Relaxed surfaces of YNbHf2N2C2 (R-3m)

Miller indices refer to the conventional cell with roughly a = 3.3 Å, c = 32.1 Å. A slab's termination, or an adsorbate's site, needn't be the most stable one. Unless it was free, the lattice is the bulk crystal's, which may come from another functional.

A (01-18) slab (10 C, 10 Hf, 10 N, 5 Nb and 5 Y atoms), relaxed in r2SCAN:
40
Lattice="3.2725 0 0 0 13.0762 0 0 0 24.705" pbc="T T F"
Y 1.636 4.924 7.632
N 0 3.125 7.674
C 0 12.992 7.74
Hf 1.636 1.49 7.809
N 0 6.644 7.767
C 0 9.831 7.769
Hf 1.636 8.264 7.891
Nb 1.636 11.391 7.957
N 1.636 1.515 9.931
Y 0 3.297 10.035
N 1.636 5.005 9.985
C 1.636 8.194 10.048
C 1.636 11.383 10.037
Hf 0 6.614 10.1
Nb 0 9.789 10.115
Hf 0 12.956 10.052
C 0 6.56 12.336
Hf 1.636 11.322 12.279
N 0 12.952 12.317
Y 1.636 1.61 12.353
N 0 3.345 12.388
Hf 1.636 4.976 12.426
Nb 1.636 8.149 12.353
C 0 9.737 12.369
Nb 0 6.508 14.59
Hf 0 9.683 14.605
Hf 0 3.342 14.653
C 1.636 4.914 14.668
C 1.636 8.103 14.657
N 1.636 11.292 14.72
Y 0 13 14.67
N 1.636 1.706 14.774
Nb 1.636 4.906 16.748
Hf 1.636 8.033 16.814
Hf 1.636 1.731 16.896
C 0 6.466 16.936
N 0 9.653 16.938
N 0 0.096 17.031
C 0 3.305 16.965
Y 1.636 11.373 17.073

A (0 1 -1 11) slab (24 C, 24 Hf, 24 N, 12 Nb and 12 Y atoms), relaxed in r2SCAN:
96
Lattice="6.545 0 0 1.6362 14.8948 0 0 0 27.4824" pbc="T T F"
Y 6.545 0.465 7.515
N 1.538 1.887 8.049
N 5.008 1.887 8.05
Hf 3.272 3.26 8.331
Hf 6.546 3.424 8.424
C 1.663 4.916 8.519
C 4.883 4.92 8.511
Nb 3.273 6.367 8.919
Nb 6.543 6.429 8.925
C 1.629 7.993 8.949
C 4.917 7.991 8.952
Hf 3.267 9.521 9.244
Hf 6.55 9.539 9.252
N 4.91 11.154 9.343
N 1.637 11.124 9.377
Y 3.287 12.884 9.511
Y 6.532 12.891 9.513
N 1.637 14.661 9.783
N 4.908 14.594 10.03
Hf 1.661 1.306 10.2
Hf 4.885 1.307 10.201
C 3.273 2.889 10.465
C 6.546 2.908 10.519
Nb 1.653 4.462 10.82
Nb 4.891 4.465 10.811
C 3.272 6.051 10.977
C 6.544 6.056 10.973
Hf 1.641 7.603 11.231
Hf 4.904 7.607 11.229
N 3.275 9.232 11.346
N 6.542 9.237 11.351
Y 1.636 10.991 11.708
Y 4.909 10.989 11.709
N 3.262 12.675 11.912
N 6.555 12.676 11.908
Hf 4.91 14.263 12.234
Hf 1.637 14.269 12.258
C 1.629 0.924 12.469
C 4.916 0.926 12.466
Nb 3.276 2.493 12.728
Nb 6.539 2.506 12.729
C 1.634 4.061 13.021
C 4.911 4.063 13.017
Hf 3.273 5.634 13.184
Hf 6.543 5.637 13.188
N 1.634 7.255 13.448
N 4.91 7.253 13.453
Y 3.273 8.963 13.742
Y 6.544 8.963 13.74
N 1.638 10.671 14.035
N 4.907 10.674 14.029
Hf 3.274 12.29 14.295
Hf 6.544 12.293 14.299
C 1.638 13.866 14.462
C 4.907 13.863 14.466
Nb 1.642 0.526 14.753
Nb 4.905 0.538 14.755
C 3.265 2.106 15.016
C 6.552 2.108 15.013
Hf 1.635 3.658 15.224
Hf 4.907 3.664 15.248
N 3.263 5.25 15.575
N 6.555 5.251 15.571
Y 1.636 6.936 15.775
Y 4.909 6.938 15.774
N 3.275 8.689 16.131
N 6.542 8.694 16.136
Hf 1.632 10.324 16.252
Hf 4.913 10.32 16.253
C 3.273 11.871 16.51
C 6.545 11.875 16.505
Nb 1.62 13.465 16.662
Nb 4.926 13.462 16.671
C 1.635 0.124 16.963
C 4.908 0.143 17.018
Hf 3.296 1.724 17.281
Hf 6.52 1.725 17.283
N 4.909 3.332 17.452
N 1.635 3.266 17.699
Y 3.286 5.035 17.969
Y 6.531 5.042 17.971
N 1.635 6.802 18.105
N 4.908 6.773 18.139
Hf 3.267 8.388 18.231
Hf 6.551 8.405 18.238
C 1.644 9.933 18.533
C 4.9 9.935 18.53
Nb 3.274 11.498 18.558
Nb 6.544 11.56 18.563
C 1.61 13.011 18.963
C 4.934 13.007 18.972
Hf 3.272 14.503 19.058
Hf 6.545 14.667 19.152
N 3.174 1.144 19.433
N 6.643 1.145 19.433
Y 1.636 2.567 19.967

A (01-15) slab (16 C, 16 Hf, 16 N, 8 Nb and 8 Y atoms), relaxed in r2SCAN:
64
Lattice="6.545 0 0 1.6362 11.6697 0 0 0 25.6661" pbc="T T F"
Y 1.637 11.143 7.379
N 3.15 9.707 7.931
N 6.669 9.708 7.93
Hf 4.909 8.318 8.374
Hf 1.637 8.206 8.453
C 3.3 6.719 8.679
C 6.518 6.721 8.687
Nb 1.635 5.209 9.197
Nb 4.91 5.258 9.195
C 3.267 3.679 9.294
C 6.55 3.698 9.293
N 6.546 0.535 9.5
Hf 1.652 2.187 9.704
Hf 4.891 2.198 9.696
N 3.274 0.632 9.978
Y 3.303 10.603 10.102
Y 6.514 10.606 10.099
N 4.909 8.804 10.44
N 1.636 8.769 10.506
Hf 3.274 7.214 10.936
Hf 6.544 7.215 10.938
C 1.636 5.661 11.227
C 4.909 5.669 11.232
Nb 3.272 4.115 11.624
Nb 6.546 4.099 11.619
C 1.626 2.541 11.822
C 4.918 2.542 11.819
Hf 3.272 1.009 12.209
Hf 6.545 0.999 12.282
N 3.262 11.079 12.488
N 6.556 11.081 12.489
Y 1.635 9.37 12.824
Y 4.91 9.381 12.842
N 3.283 7.672 13.178
N 6.534 7.67 13.177
Hf 4.908 6.082 13.384
Hf 1.636 6.072 13.457
C 3.283 4.54 13.844
C 6.536 4.54 13.847
Nb 1.636 2.966 14.042
Nb 4.908 2.982 14.047
C 3.273 1.42 14.44
C 6.544 1.412 14.434
Hf 3.271 11.537 14.73
Hf 6.546 11.536 14.728
N 1.636 9.947 15.226
N 4.909 9.982 15.16
Y 3.242 8.148 15.564
Y 6.576 8.145 15.567
N 1.635 6.449 15.688
Hf 3.257 4.895 15.962
Hf 6.562 4.883 15.97
N 4.907 6.546 16.166
C 1.641 3.402 16.373
C 4.903 3.383 16.373
Nb 6.544 1.823 16.471
Nb 3.274 1.872 16.469
C 1.609 0.362 16.987
C 4.936 0.361 16.98
Hf 4.908 10.545 17.213
Hf 1.636 10.433 17.292
N 3.395 9.044 17.735
N 6.421 9.043 17.736
Y 4.908 7.608 18.288

A (0001) slab (4 C, 4 Hf, 4 N, 2 Nb and 2 Y atoms), relaxed in r2SCAN:
16
Lattice="3.2725 0 0 0 5.6681 0 0 0 25.971" pbc="T T F"
Y 0 5.513 7.856
N 1.636 0.821 9.056
N 0 3.869 9.256
Hf 0 1.951 10.333
Hf 1.636 4.691 10.466
C 0 0.032 11.72
C 1.636 2.807 11.674
Nb 1.636 0.945 12.986
Nb 0 3.779 12.986
C 0 1.858 14.251
C 1.636 4.75 14.297
Hf 1.636 2.867 15.505
Hf 0 5.607 15.638
N 0 3.689 16.715
N 1.636 1.068 16.915
Y 0 2.044 18.115

A (0 1 -1 11) slab (12 C, 12 Hf, 12 N, 6 Nb and 6 Y atoms), relaxed in r2SCAN with the first 18 atoms held:
48
Lattice="3.2725 0 0 1.6362 14.8948 0 0 0 27.1438" pbc="T T F"
Y 1.636 3.032 11.372
N 3.272 4.733 11.711
Hf 1.636 6.356 11.973
C 3.272 7.908 12.165
Nb 1.636 9.49 12.387
C 3.272 11.072 12.609
Hf 1.636 12.624 12.802
N 3.272 14.247 13.064
Y 3.272 1.054 13.403
N 1.636 2.756 13.741
Hf 3.272 4.379 14.003
C 1.636 5.931 14.196
Nb 3.272 7.513 14.418
C 1.636 9.095 14.64
Hf 3.272 10.647 14.833
N 1.636 12.27 15.094
Y 3.272 13.972 15.433
N 3.272 0.779 15.772
N 3.272 8.931 7.827
Hf 1.636 10.181 7.968
C 3.272 11.938 8.151
Nb 1.636 13.312 8.529
C 1.636 0.108 8.578
Hf 3.272 1.613 8.883
N 1.636 3.259 9.039
Y 3.272 5.014 9.281
N 1.636 6.64 9.728
Hf 3.272 8.245 9.783
C 1.636 9.852 10.139
Nb 3.272 11.44 10.431
C 1.636 13.016 10.586
Hf 3.272 14.576 10.848
N 3.272 1.311 10.99
Hf 1.636 2.416 15.938
C 3.272 3.956 16.21
Nb 1.636 5.545 16.371
C 3.272 7.109 16.665
Hf 1.636 8.692 16.864
N 3.272 10.256 17.255
Y 1.636 12.08 17.592
N 3.272 13.78 17.758
Hf 3.272 0.498 17.901
C 1.636 2.014 18.221
Nb 3.272 3.607 18.262
C 1.636 5.098 18.686
Hf 3.272 6.627 18.771
N 1.636 8.204 19.171
Y 3.272 9.716 19.56
